Relaxed structures from a DFT study of these cases:
- an O vacancy with added 2 H near the interface of amorphous HfO2 on amorphous InGaZnO4
- an O vacancy near the interface of amorphous HfO2 on amorphous InGaZnO4

They can include metastable forms and reference structures, such as a clean host or a free molecule. Learned potentials proposed many of the starting structures, and made any amorphous part.

A periodic cell (Ga20H2Hf40In20O159Zn20), relaxed in r2SCAN:
261
Lattice="11 0 0 0 11 0 0 0 26.3517" pbc="T T T"
O 7.912 1.069 0.028
O 6.075 8.394 0.062
In 1.725 9.314 0.262
O 4.359 5.738 0.425
O 5.176 0.093 0.454
Ga 0.82 4.336 0.727
O 3.453 8.282 0.671
O 10.309 5.564 0.83
Zn 5.237 2.037 1.036
In 9.567 2.137 0.957
O 0.236 7.933 1.104
O 7.602 9.809 1.505
Zn 6.97 7.511 1.599
O 7.165 5.438 1.68
In 4.843 9.594 1.847
O 0.728 10.295 1.832
In 1.865 1.046 1.95
In 9.679 9.578 1.879
O 0.688 2.825 1.963
O 1.818 5.372 1.964
Zn 7.281 0.617 2.099
O 3.641 2.161 2.196
Ga 8.976 5.52 2.235
O 8.799 7.484 2.234
O 6.654 2.437 2.333
In 3.641 6.604 2.255
Ga 0.668 6.788 2.496
O 9.278 0.796 2.631
O 9.21 3.662 2.652
O 5.365 7.772 2.777
O 3.185 10.451 2.833
Zn 2.957 3.78 2.92
Zn 6.216 4.215 2.958
O 2 7.847 3.125
O 4.502 4.904 3.426
O 5.831 10.884 3.393
O 10.441 5.95 3.613
Ga 1.591 9.625 3.603
Zn 4.207 0.942 3.739
In 0.091 3.859 3.808
Zn 8.153 2.481 3.911
O 10.362 9.288 3.922
O 1.208 0.623 4.09
O 7.665 6.02 4.488
In 9.129 7.622 4.524
In 10.18 0.378 4.623
O 1.983 4.035 4.577
In 5.783 7.241 4.775
O 3.661 6.823 4.943
Ga 6.821 10.418 4.853
O 6.727 3.337 4.987
O 7.309 8.696 4.953
O 8.145 0.737 5.205
O 10.171 2.643 5.197
O 3.703 1.759 5.389
O 2.051 9.441 5.45
In 3.67 4.8 5.564
Ga 7.267 4.856 5.87
In 2.002 0.649 6.112
Zn 5.383 2.221 6.076
Ga 2.991 8.014 6.133
O 5.956 0.121 6.334
O 5.649 5.651 6.317
O 9.926 7.551 6.474
O 10.953 10.773 6.516
O 4.76 8.489 6.696
Zn 0.389 8.833 6.793
Ga 10.618 3.08 6.947
Ga 7.719 1.019 7.082
O 0.077 4.797 7.402
O 8.335 4.929 7.373
O 1.833 7.466 7.441
Ga 4.868 10.158 7.475
O 0.976 1.952 7.636
O 3.279 4.502 7.598
Ga 9.764 6.125 7.578
O 6.439 2.293 7.688
Zn 5.558 6.994 7.737
O 3.135 10.748 7.719
O 9.172 2.203 7.772
O 8.449 10.623 8.043
Zn 1.742 5.623 8.069
In 10.373 0.438 8.477
O 7.206 7.295 8.697
In 7.776 3.515 8.902
O 0.581 9.572 8.857
O 5.724 10.414 9.07
Zn 2.009 2.287 9.187
Ga 4.183 4.54 9.277
O 4.508 6.459 9.267
O 10.272 6.672 9.331
In 7.576 9.22 9.269
Ga 2.37 10.011 9.254
Zn 5.482 1.404 9.416
O 3.917 2.673 9.578
O 3.633 8.914 10.01
O 6.065 4.492 10.074
O 2.417 5.38 10.145
Ga 10.905 8.33 10.06
O 7.148 2 10.245
O 2.159 0.465 10.321
O 10.031 0.978 10.471
In 6.339 6.605 10.54
Ga 3.15 7.148 10.526
O 9.011 3.98 10.579
O 9.29 9.027 10.629
Ga 9.647 5.691 10.775
O 1.314 2.736 10.995
O 1.392 7.885 11.079
O 6.497 8.766 11.136
Ga 4.927 9.853 11.078
In 8.177 0.581 11.304
O 5.112 0.674 11.347
Zn 0.613 0.602 11.543
In 3.405 1.807 11.576
Ga 1.705 4.394 11.645
O 8.191 6.413 11.645
Zn 6.722 3.319 11.676
O 10.995 5.195 11.934
O 4.554 6.761 11.902
O 3.492 3.882 12.188
In 9.826 3.156 12.372
In 8.567 8.428 12.544
O 0.347 9.968 12.604
O 4.231 9.406 12.769
O 7.86 2.133 12.885
Ga 4.425 5.237 12.863
Ga 1.06 8.314 12.944
O 8.136 10.492 13.071
O 6.185 4.521 13.193
O 10.753 1.549 13.257
O 2.682 1.025 13.366
O 2.022 6.68 13.445
O 10.398 7.477 13.382
Zn 5.522 8.206 13.404
O 1.196 3.918 13.629
Zn 7.845 5.797 13.655
O 7.218 7.589 13.871
Zn 10.198 10.692 13.898
O 9.37 4.554 13.997
Hf 0.233 5.709 14.104
Zn 3.278 10.307 14.117
Hf 1.412 2.105 14.44
Hf 7.439 0.927 14.609
O 4.256 5.478 14.722
O 1.871 8.836 14.755
O 5.659 2.243 15.099
Hf 5.731 4.219 15.221
Hf 3.003 7.13 15.245
O 4.742 8.178 15.297
O 8.967 10.828 15.427
O 0.697 0.312 15.551
O 8.436 2.322 15.707
O 6.091 10.799 15.71
O 7.317 5.218 15.802
O 1.676 5.653 15.826
O 2.859 2.546 15.876
O 0.073 2.781 15.945
O 10.216 5.978 15.917
O 3.374 10.678 16.048
Hf 9.292 4.182 16.169
Hf 4.502 1.227 16.508
Hf 10.016 1.102 16.565
Hf 5.879 8.998 16.713
Hf 1.374 9.735 16.69
O 7.604 8.027 16.85
O 10.871 8.245 17.094
O 2.485 7.824 17.156
O 5.086 4.315 17.262
Hf 0.634 6.392 17.427
Hf 1.782 3.307 17.49
H 4.474 5.038 17.492
O 10.935 4.318 17.671
Hf 7.027 6.161 17.85
O 5.238 7.25 17.845
O 10.518 10.572 17.826
O 8.387 4.545 17.93
O 5.879 1.439 18.014
Hf 9.126 8.787 18.088
O 9.356 1.93 18.302
O 3.494 2.224 18.282
O 2.307 10.255 18.348
O 2.178 5.124 18.546
O 5.158 9.818 18.488
O 7.975 10.383 18.516
O 1.042 1.95 18.675
Hf 3.582 8.437 19.006
O 8.216 7.161 19.11
Hf 5.285 3.091 19.177
Hf 9.867 3.707 19.303
H 6.169 5.053 19.292
O 10.635 6.145 19.306
Hf 6.358 0.159 19.725
Hf 9.731 0.384 19.657
Hf 2.587 0.81 19.684
O 1.676 7.786 19.688
O 9.993 9.006 19.938
O 6.921 2.519 20.18
O 4.63 1.294 20.37
Hf 1.404 5.778 20.357
O 8.655 4.742 20.482
O 0.609 0.146 20.608
O 4.234 7.378 20.57
O 3.114 9.888 20.588
O 0.446 4.043 20.706
O 9.781 2.147 20.763
O 4.371 3.955 20.758
O 8.124 0.141 20.886
Hf 9.27 6.637 20.886
Hf 0.79 9.106 21.043
O 2.338 2.059 21.348
O 5.997 9.878 21.399
O 0.13 7.044 21.74
Hf 7.54 3.611 21.773
Hf 4.519 5.769 21.848
O 7.956 7.81 21.83
Hf 0.441 2.251 21.889
O 6.467 5.297 22.145
O 2.434 5.886 22.061
Hf 4.154 2.341 22.342
Hf 4.183 9.293 22.292
Hf 7.95 9.76 22.377
O 10.098 9.561 22.537
O 2.098 8.69 22.581
O 4.071 0.253 22.835
O 8.887 5.547 22.815
O 6.162 2.49 22.886
O 5.042 7.435 23.099
O 8.732 2.866 23.236
O 4.085 4.269 23.26
O 0.635 0.809 23.436
O 0.417 3.401 23.521
Hf 7.242 6.736 23.546
Hf 1.469 7.003 23.505
O 8.525 0.103 23.981
O 7.249 8.769 24.066
O 3.25 2.1 24.283
Hf 9.672 4.407 24.358
Hf 10.405 10.416 24.379
O 3.945 9.301 24.514
O 6.123 0.325 24.557
Hf 7.335 1.991 24.577
O 0.038 6.03 24.588
O 2.923 6.371 24.692
O 5.859 5.841 24.837
Hf 4.123 0.265 24.916
O 0.604 8.622 24.879
Hf 1.193 2.043 25.016
Hf 3.966 4.353 25.25
O 8.458 6.378 25.204
Hf 4.563 7.441 25.351
O 8.166 3.655 25.543
O 5.516 3.075 25.752
Hf 7.269 10.033 25.78
O 10.793 0.774 25.895
O 10.7 3.306 25.909
Hf 10.114 7.274 25.895
O 9.288 9.251 25.884
O 2.219 3.687 26.016
O 2.373 0.398 26.117
Zn 6.798 4.843 26.25

A periodic cell (Ga20H2Hf40In20O159Zn20, charge +3, net moment 1 μB), relaxed in r2SCAN:
261
Lattice="11 0 0 0 11 0 0 0 26.3517" pbc="T T T"
O 7.863 1.001 0.097
O 5.992 8.407 0.079
In 1.661 9.315 0.233
O 4.257 5.747 0.43
O 5.162 0.099 0.492
O 3.376 8.285 0.712
Ga 0.869 4.316 0.752
O 10.316 5.542 0.826
In 9.52 2.148 0.936
Zn 5.223 2.058 1.03
O 0.17 7.948 1.109
Zn 6.958 7.469 1.531
O 7.565 9.757 1.554
O 7.145 5.394 1.677
In 4.823 9.559 1.843
In 9.679 9.572 1.861
O 0.739 10.29 1.863
In 1.877 1.039 1.96
O 0.743 2.834 2.023
O 1.797 5.367 2.017
Zn 7.241 0.587 2.061
O 3.655 2.152 2.222
Ga 8.967 5.489 2.219
O 8.758 7.448 2.245
In 3.605 6.589 2.282
O 6.646 2.402 2.373
Ga 0.629 6.791 2.481
O 9.238 0.788 2.623
O 9.208 3.64 2.656
O 5.357 7.732 2.764
Zn 2.933 3.754 2.947
Zn 6.194 4.198 2.938
O 3.207 10.444 2.872
O 1.959 7.829 3.152
O 5.86 10.879 3.389
O 4.495 4.865 3.47
O 10.414 5.938 3.61
Ga 1.61 9.616 3.597
Zn 4.233 0.939 3.739
In 0.09 3.866 3.813
Zn 8.152 2.461 3.912
O 10.302 9.281 3.92
O 1.209 0.615 4.105
O 7.648 5.987 4.511
In 9.104 7.6 4.514
In 10.18 0.363 4.605
O 1.975 4.016 4.62
In 5.784 7.2 4.753
O 3.668 6.828 4.928
Ga 6.834 10.391 4.852
O 6.739 3.291 5.035
O 7.285 8.663 4.975
O 8.156 0.704 5.221
O 10.168 2.64 5.194
O 3.726 1.742 5.401
O 2.05 9.436 5.453
In 3.644 4.819 5.576
Ga 7.252 4.831 5.894
In 2.011 0.626 6.102
Zn 5.407 2.174 6.087
Ga 2.991 8.008 6.126
O 5.97 0.092 6.338
O 5.629 5.624 6.321
O 9.912 7.52 6.465
O 10.948 10.748 6.5
O 4.751 8.47 6.714
Zn 0.383 8.8 6.769
Ga 10.626 3.06 6.941
Ga 7.732 0.986 7.088
O 0.069 4.77 7.43
O 8.333 4.898 7.388
O 1.822 7.43 7.405
Ga 4.868 10.139 7.475
O 0.989 1.929 7.612
O 3.284 4.498 7.599
Ga 9.761 6.105 7.58
O 6.449 2.248 7.719
Zn 5.549 6.972 7.737
O 3.143 10.742 7.713
O 9.18 2.174 7.762
Zn 1.735 5.61 8.094
O 8.454 10.604 8.068
In 10.397 0.403 8.446
O 7.211 7.265 8.674
O 0.592 9.546 8.83
In 7.812 3.471 8.92
O 5.741 10.407 9.062
Zn 2.032 2.273 9.157
In 7.593 9.178 9.246
Ga 2.368 10 9.248
Ga 4.205 4.528 9.278
O 4.537 6.431 9.287
O 10.267 6.679 9.325
Zn 5.521 1.413 9.424
O 3.948 2.663 9.545
O 6.115 4.464 10.032
O 3.644 8.895 9.964
O 2.407 5.406 10.117
Ga 10.911 8.334 10.062
O 2.17 0.461 10.298
O 7.19 1.945 10.275
O 10.105 0.955 10.416
In 6.365 6.584 10.541
Ga 3.161 7.144 10.531
O 9.008 3.969 10.603
O 9.294 9.054 10.603
Ga 9.65 5.687 10.77
O 1.374 2.756 10.952
Ga 4.954 9.851 10.989
O 1.405 7.912 11.075
O 6.51 8.768 11.083
O 5.088 0.679 11.286
In 8.327 0.638 11.362
Zn 0.657 0.609 11.555
In 3.401 1.84 11.564
Ga 1.73 4.413 11.636
O 8.212 6.441 11.617
Zn 6.807 3.353 11.692
O 0.006 5.199 11.912
O 4.573 6.784 11.907
O 3.545 3.929 12.106
In 9.88 3.225 12.442
In 8.618 8.454 12.548
O 0.303 9.964 12.582
O 4.295 9.498 12.719
O 7.949 2.17 12.89
Ga 4.499 5.232 12.868
Ga 1.071 8.337 12.956
O 8.146 10.514 13.058
O 10.816 1.57 13.211
O 6.24 4.548 13.16
O 2.71 1.036 13.347
Zn 5.53 8.228 13.342
O 2.029 6.702 13.445
O 10.413 7.483 13.367
O 1.236 3.935 13.577
Zn 7.827 5.819 13.683
O 7.222 7.629 13.811
O 9.401 4.598 14.008
Zn 10.29 10.735 13.961
Hf 0.246 5.719 14.11
Zn 3.319 10.326 14.125
Hf 1.471 2.142 14.451
Hf 7.487 0.98 14.632
O 4.277 5.485 14.707
O 1.911 8.877 14.723
O 5.698 2.264 15.057
Hf 3.016 7.111 15.239
O 4.729 8.207 15.2
Hf 5.734 4.239 15.322
O 9.03 10.896 15.442
O 0.739 0.355 15.537
O 8.475 2.381 15.73
O 7.363 5.308 15.738
O 6.143 10.868 15.724
O 1.676 5.631 15.822
O 2.92 2.609 15.863
O 0.127 2.852 15.91
O 10.228 6.023 15.914
O 3.469 10.711 16.053
Hf 9.273 4.259 16.214
Hf 4.562 1.298 16.513
Hf 10.074 1.195 16.598
O 7.514 8.158 16.735
Hf 5.783 9.074 16.66
Hf 1.375 9.754 16.673
O 10.862 8.31 17.031
O 2.454 7.85 17.121
O 5.446 4.301 17.274
Hf 0.631 6.444 17.402
Hf 1.802 3.386 17.471
O 10.887 4.31 17.706
Hf 6.858 6.165 17.765
O 5.146 7.375 17.836
O 10.497 10.623 17.835
Hf 9.058 8.884 17.929
O 8.342 4.641 17.974
O 5.943 1.484 18.05
O 9.351 1.997 18.321
O 3.557 2.318 18.292
O 2.317 10.258 18.329
O 1.113 1.903 18.538
O 5.106 9.886 18.5
O 7.959 10.451 18.515
O 2.112 5.191 18.563
O 8.122 7.277 18.95
Hf 3.551 8.469 18.995
Hf 5.453 3.225 19.052
O 10.599 6.213 19.213
H 6.155 5.264 19.335
Hf 9.754 3.812 19.358
Hf 2.607 0.865 19.608
Hf 6.283 0.104 19.718
Hf 9.646 0.446 19.653
O 1.653 7.845 19.674
O 9.931 8.968 19.885
O 7.033 2.933 20.19
Hf 1.29 5.834 20.344
O 4.742 1.379 20.417
H 3.284 3.788 20.456
O 0.569 0.219 20.582
O 0.471 4.024 20.649
O 4.194 4.107 20.567
Hf 9.225 6.969 20.628
O 3.056 9.97 20.599
O 8.795 4.983 20.695
O 4.185 7.533 20.672
O 9.768 2.197 20.774
O 8.04 0.187 20.895
Hf 0.783 9.176 21.012
O 2.396 2.122 21.288
O 5.956 9.844 21.415
O 0.046 7.101 21.69
Hf 0.465 2.223 21.838
Hf 7.583 3.807 21.914
Hf 4.419 5.909 21.942
O 7.951 7.788 21.925
O 2.337 5.906 22.043
O 6.325 5.387 22.069
Hf 4.119 9.289 22.277
Hf 4.212 2.245 22.379
Hf 7.898 9.782 22.393
O 10.048 9.622 22.493
O 2.028 8.706 22.565
O 4.067 0.246 22.861
O 6.186 2.56 22.929
O 4.026 4.231 23.192
O 8.514 5.302 23.227
O 4.975 7.473 23.177
O 8.77 2.749 23.288
O 0.666 0.785 23.431
O 0.459 3.352 23.515
Hf 1.346 7.023 23.48
Hf 7.133 6.757 23.618
O 8.486 0.091 24.02
O 7.192 8.807 24.08
O 3.299 2.079 24.326
Hf 9.751 4.218 24.379
Hf 10.386 10.421 24.358
O 10.856 6.043 24.51
O 6.098 0.317 24.571
Hf 7.332 1.958 24.588
O 2.829 6.384 24.647
O 3.835 9.297 24.554
O 5.741 5.781 24.841
O 0.539 8.616 24.866
Hf 4.113 0.229 24.963
Hf 1.231 2.002 25.025
Hf 3.99 4.315 25.205
Hf 4.435 7.419 25.404
O 8.214 6.605 25.456
O 8.257 3.54 25.675
O 5.548 3.079 25.764
Hf 7.247 10.004 25.78
O 10.779 0.76 25.887
Hf 10.017 7.251 25.907
O 9.273 9.29 25.929
O 10.778 3.256 25.963
O 2.253 3.67 26.028
O 2.357 0.401 26.157
Zn 6.899 4.871 26.18

A periodic cell (Ga20H2Hf40In20O159Zn20, charge +1, net moment 1 μB), relaxed in r2SCAN:
261
Lattice="11 0 0 0 11 0 0 0 26.3517" pbc="T T T"
O 7.899 1.062 0.031
O 6.072 8.409 0.068
In 1.718 9.351 0.241
O 4.363 5.751 0.448
O 5.186 0.106 0.465
Ga 0.858 4.363 0.725
O 3.436 8.307 0.689
In 9.544 2.182 0.905
O 10.372 5.633 0.907
Zn 5.242 2.048 1.008
O 0.197 8.006 1.112
O 7.623 9.8 1.517
Zn 6.985 7.533 1.589
O 7.184 5.451 1.682
In 4.841 9.6 1.836
O 0.742 10.332 1.849
In 1.888 1.071 1.938
In 9.694 9.604 1.871
O 0.736 2.859 1.983
O 1.838 5.389 1.987
Zn 7.274 0.619 2.058
O 3.668 2.176 2.209
In 3.631 6.632 2.247
O 6.649 2.446 2.339
Ga 8.986 5.538 2.264
O 8.792 7.49 2.3
Ga 0.636 6.793 2.456
O 9.265 0.861 2.639
O 9.225 3.683 2.657
O 5.37 7.778 2.779
O 3.2 10.466 2.848
Zn 2.955 3.802 2.894
Zn 6.194 4.228 2.887
O 1.968 7.85 3.125
O 5.852 10.891 3.394
O 4.514 4.901 3.455
O 10.459 5.959 3.648
Ga 1.603 9.635 3.588
Zn 4.231 0.957 3.733
In 0.106 3.873 3.803
Zn 8.143 2.471 3.858
O 10.348 9.321 3.93
O 1.23 0.64 4.108
O 7.682 6.01 4.52
In 9.14 7.632 4.528
In 10.199 0.406 4.609
O 2.003 4.023 4.582
In 5.804 7.216 4.756
Ga 6.846 10.408 4.837
O 3.681 6.838 4.924
O 6.763 3.293 5.024
O 7.309 8.682 4.977
O 8.174 0.71 5.224
O 10.204 2.653 5.203
O 3.738 1.748 5.408
O 2.068 9.445 5.444
In 3.663 4.822 5.55
Ga 7.274 4.83 5.88
In 2.029 0.632 6.109
Zn 5.428 2.183 6.078
Ga 3.008 8.018 6.119
O 5.978 0.106 6.322
O 5.649 5.627 6.305
O 9.928 7.536 6.485
O 10.97 10.757 6.506
O 4.772 8.474 6.698
Zn 0.407 8.812 6.78
Ga 10.638 3.064 6.952
Ga 7.741 0.99 7.089
O 0.086 4.778 7.421
O 8.345 4.9 7.385
O 1.842 7.432 7.399
Ga 4.892 10.145 7.465
O 1.004 1.934 7.624
O 3.3 4.485 7.573
Ga 9.771 6.105 7.583
O 6.467 2.26 7.705
Zn 5.564 6.969 7.728
O 3.156 10.72 7.719
O 9.197 2.176 7.774
Zn 1.76 5.606 8.08
O 8.467 10.602 8.062
In 10.407 0.397 8.451
O 7.206 7.263 8.689
O 0.619 9.539 8.839
In 7.796 3.475 8.92
O 5.763 10.405 9.036
Zn 2.025 2.272 9.184
O 4.509 6.439 9.243
In 7.57 9.189 9.245
Ga 4.206 4.526 9.262
O 10.27 6.662 9.33
Ga 2.403 9.993 9.272
Zn 5.495 1.368 9.449
O 3.94 2.666 9.569
O 6.1 4.477 10.026
O 2.415 5.365 10.107
Ga 10.915 8.322 10.056
O 3.652 8.903 10.056
O 2.155 0.462 10.299
O 7.162 1.965 10.275
O 10.093 0.924 10.423
Ga 3.163 7.117 10.537
O 9.025 3.956 10.589
In 6.329 6.598 10.559
O 9.293 9.026 10.585
Ga 9.646 5.679 10.78
O 1.343 2.74 10.973
O 1.398 7.871 11.067
O 6.524 8.764 11.092
Ga 4.944 9.8 11.164
O 5.063 0.634 11.329
In 8.292 0.647 11.345
Zn 0.646 0.574 11.566
In 3.399 1.822 11.583
Ga 1.722 4.397 11.641
O 8.191 6.41 11.622
Zn 6.767 3.348 11.7
O 0.013 5.192 11.915
O 4.546 6.717 11.856
O 3.496 3.896 12.188
In 9.876 3.206 12.433
In 8.586 8.422 12.511
O 0.297 9.916 12.579
O 7.908 2.151 12.888
Ga 4.471 5.23 12.89
O 4.316 9.385 12.872
Ga 1.066 8.282 12.953
O 8.067 10.482 13.004
O 10.743 1.514 13.202
O 6.206 4.522 13.18
O 2.622 0.979 13.32
O 2.044 6.662 13.44
O 10.402 7.45 13.365
O 1.153 3.87 13.612
Zn 7.802 5.777 13.713
Zn 5.609 8.331 13.701
O 7.284 7.606 13.867
Zn 10.217 10.667 13.927
O 9.389 4.567 13.996
Hf 0.257 5.702 14.124
Zn 3.264 10.302 14.147
Hf 1.394 2.065 14.454
Hf 7.38 0.935 14.592
O 4.29 5.502 14.731
O 1.882 8.819 14.739
O 5.611 2.223 15.058
Hf 3.047 7.138 15.282
Hf 5.689 4.199 15.371
O 8.902 10.829 15.369
O 0.613 0.271 15.519
O 4.778 8.197 15.49
O 8.385 2.318 15.709
O 7.356 5.191 15.743
O 6.036 10.787 15.702
O 2.842 2.552 15.847
O 1.679 5.659 15.814
O 0.041 2.754 15.933
O 10.224 5.954 15.921
O 3.253 10.728 16.053
Hf 9.261 4.188 16.178
Hf 9.939 1.097 16.545
Hf 4.505 1.187 16.499
Hf 1.333 9.704 16.687
O 7.605 7.806 16.828
Hf 6.02 9.059 16.947
O 10.836 8.217 17.089
O 2.449 7.805 17.166
O 5.398 4.325 17.33
Hf 0.624 6.38 17.426
Hf 1.76 3.255 17.478
O 10.927 4.288 17.69
O 10.357 10.536 17.787
Hf 6.916 6.062 17.859
O 5.901 1.451 17.983
O 8.378 4.532 17.957
O 5.26 7.402 18.05
Hf 9.051 8.659 18.101
O 9.328 1.895 18.309
O 3.501 2.253 18.258
O 7.558 10.031 18.263
O 2.181 10.211 18.377
O 2.119 5.082 18.543
O 4.939 9.983 18.494
O 1.026 1.86 18.631
Hf 3.576 8.461 19.029
Hf 5.312 3.144 19.077
O 8.165 7.086 19.159
Hf 9.835 3.683 19.317
O 10.618 6.162 19.311
H 6.21 5.06 19.454
H 3.372 5.603 19.61
Hf 6.326 0.199 19.675
Hf 9.887 0.364 19.651
Hf 2.624 0.786 19.677
O 1.704 7.76 19.72
O 10.012 9.043 19.903
O 6.922 2.471 20.137
O 4.614 1.269 20.349
Hf 1.373 5.785 20.399
O 8.689 4.707 20.574
O 3.048 9.911 20.617
O 8.174 0.028 20.657
O 0.66 0.161 20.661
O 0.443 4.026 20.699
O 4.298 7.622 20.736
O 9.821 2.104 20.762
O 4.511 3.898 20.804
Hf 9.242 6.638 20.91
Hf 0.829 9.098 21.047
O 2.35 2.094 21.297
O 6.011 9.968 21.432
Hf 7.393 3.623 21.718
O 0.132 7.057 21.747
Hf 4.502 5.786 21.772
O 7.931 7.857 21.817
Hf 0.466 2.248 21.875
O 2.439 5.91 22.091
O 6.458 5.362 22.158
Hf 4.145 2.333 22.32
Hf 4.196 9.268 22.28
Hf 7.939 9.801 22.319
O 10.104 9.601 22.522
O 2.096 8.698 22.61
O 4.045 0.263 22.836
O 6.132 2.454 22.893
O 8.906 5.691 22.879
O 8.644 2.973 23.181
O 4.093 4.305 23.242
O 5.047 7.433 23.157
O 0.661 0.829 23.451
O 0.383 3.407 23.518
Hf 1.467 7.019 23.526
Hf 7.224 6.788 23.557
O 8.53 0.186 23.922
O 7.28 8.819 24.053
O 3.251 2.132 24.282
Hf 9.676 4.414 24.311
Hf 10.392 10.455 24.35
O 3.94 9.312 24.535
O 6.122 0.329 24.563
Hf 7.326 2.002 24.558
O 0.027 6.046 24.611
O 2.906 6.384 24.73
Hf 4.123 0.278 24.892
O 5.859 5.834 24.858
O 0.592 8.649 24.882
Hf 1.204 2.079 25.021
Hf 4.008 4.361 25.228
O 8.416 6.405 25.291
Hf 4.549 7.441 25.354
O 8.235 3.618 25.581
O 5.552 3.071 25.732
Hf 7.262 10.041 25.773
O 10.781 0.826 25.895
O 10.732 3.372 25.922
Hf 10.102 7.3 25.89
O 9.285 9.293 25.871
O 2.259 3.702 26.029
O 2.376 0.426 26.128
Zn 6.899 4.897 26.215
